Relaxed structures: V7Pt

In V7Pt, one Pt atom in 4 was replaced by Fe, Cu or Pd. All runs used one cell of 32 atoms, in which the atoms and the lattice relaxed.

Fe substituting for Pt in V7Pt (Im-3m), 1 in 4, relaxed in r2SCAN:
{"group": "Fm-3m", "cell": {"a": 11.903}, "sites": [["Fe", "4a", 0, 0, 0], ["Pt", "4b", 0, 0, 0.5], ["Pt", "8c", 0.25, 0.25, 0.25], ["V", "24d", 0, 0.25, 0.25], ["V", "24e", 0, 0, 0.2495], ["V", "32f", 0.1208, 0.1208, 0.1208], ["V", "32f", 0.1259, 0.1259, 0.3741]]}

Fe substituting for Pt in V7Pt (Im-3m), 1 in 4, relaxed in PBEsol:
{"group": "Fm-3m", "cell": {"a": 11.822}, "sites": [["Fe", "4a", 0, 0, 0], ["Pt", "4b", 0, 0, 0.5], ["Pt", "8c", 0.25, 0.25, 0.25], ["V", "24d", 0, 0.25, 0.25], ["V", "24e", 0, 0, 0.2494], ["V", "32f", 0.121, 0.121, 0.121], ["V", "32f", 0.1258, 0.1258, 0.3742]]}

Fe substituting for Pt in V7Pt (Im-3m), 1 in 4, relaxed in HSE06:
{"group": "Fm-3m", "cell": {"a": 11.84}, "sites": [["Fe", "4a", 0, 0, 0], ["Pt", "4b", 0, 0, 0.5], ["Pt", "8c", 0.25, 0.25, 0.25], ["V", "24d", 0, 0.25, 0.25], ["V", "24e", 0, 0, 0.2493], ["V", "32f", 0.1205, 0.1205, 0.1205], ["V", "32f", 0.1261, 0.1261, 0.3739]]}

Cu substituting for Pt in V7Pt (Im-3m), 1 in 4, relaxed in r2SCAN:
{"group": "Fm-3m", "cell": {"a": 11.928}, "sites": [["Cu", "4a", 0, 0, 0], ["Pt", "4b", 0, 0, 0.5], ["Pt", "8c", 0.25, 0.25, 0.25], ["V", "24d", 0, 0.25, 0.25], ["V", "24e", 0, 0, 0.2494], ["V", "32f", 0.123, 0.123, 0.123], ["V", "32f", 0.1255, 0.1255, 0.3745]]}

Cu substituting for Pt in V7Pt (Im-3m), 1 in 4, relaxed in PBEsol:
{"group": "Fm-3m", "cell": {"a": 11.846}, "sites": [["Cu", "4a", 0, 0, 0], ["Pt", "4b", 0, 0, 0.5], ["Pt", "8c", 0.25, 0.25, 0.25], ["V", "24d", 0, 0.25, 0.25], ["V", "24e", 0, 0, 0.2494], ["V", "32f", 0.1231, 0.1231, 0.1231], ["V", "32f", 0.1253, 0.1253, 0.3747]]}

Cu substituting for Pt in V7Pt (Im-3m), 1 in 4, relaxed in HSE06:
{"group": "Fm-3m", "cell": {"a": 11.866}, "sites": [["Cu", "4a", 0, 0, 0], ["Pt", "4b", 0, 0, 0.5], ["Pt", "8c", 0.25, 0.25, 0.25], ["V", "24d", 0, 0.25, 0.25], ["V", "24e", 0, 0, 0.2494], ["V", "32f", 0.1225, 0.1225, 0.1225], ["V", "32f", 0.1258, 0.1258, 0.3742]]}

Pd substituting for Pt in V7Pt (Im-3m), 1 in 4, relaxed in r2SCAN:
{"group": "Fm-3m", "cell": {"a": 11.953}, "sites": [["Pd", "4a", 0, 0, 0], ["Pt", "4b", 0, 0, 0.5], ["Pt", "8c", 0.25, 0.25, 0.25], ["V", "24d", 0, 0.25, 0.25], ["V", "24e", 0, 0, 0.25], ["V", "32f", 0.125, 0.125, 0.375], ["V", "32f", 0.1252, 0.1252, 0.1252]]}

Pd substituting for Pt in V7Pt (Im-3m), 1 in 4, relaxed in PBEsol:
{"group": "Fm-3m", "cell": {"a": 11.873}, "sites": [["Pd", "4a", 0, 0, 0], ["Pt", "4b", 0, 0, 0.5], ["Pt", "8c", 0.25, 0.25, 0.25], ["V", "24d", 0, 0.25, 0.25], ["V", "24e", 0, 0, 0.25], ["V", "32f", 0.125, 0.125, 0.375], ["V", "32f", 0.1251, 0.1251, 0.1251]]}

Pd substituting for Pt in V7Pt (Im-3m), 1 in 4, relaxed in HSE06:
{"group": "Fm-3m", "cell": {"a": 11.887}, "sites": [["Pd", "4a", 0, 0, 0], ["Pt", "4b", 0, 0, 0.5], ["Pt", "8c", 0.25, 0.25, 0.25], ["V", "24d", 0, 0.25, 0.25], ["V", "24e", 0, 0, 0.2501], ["V", "32f", 0.125, 0.125, 0.375], ["V", "32f", 0.1253, 0.1253, 0.1253]]}
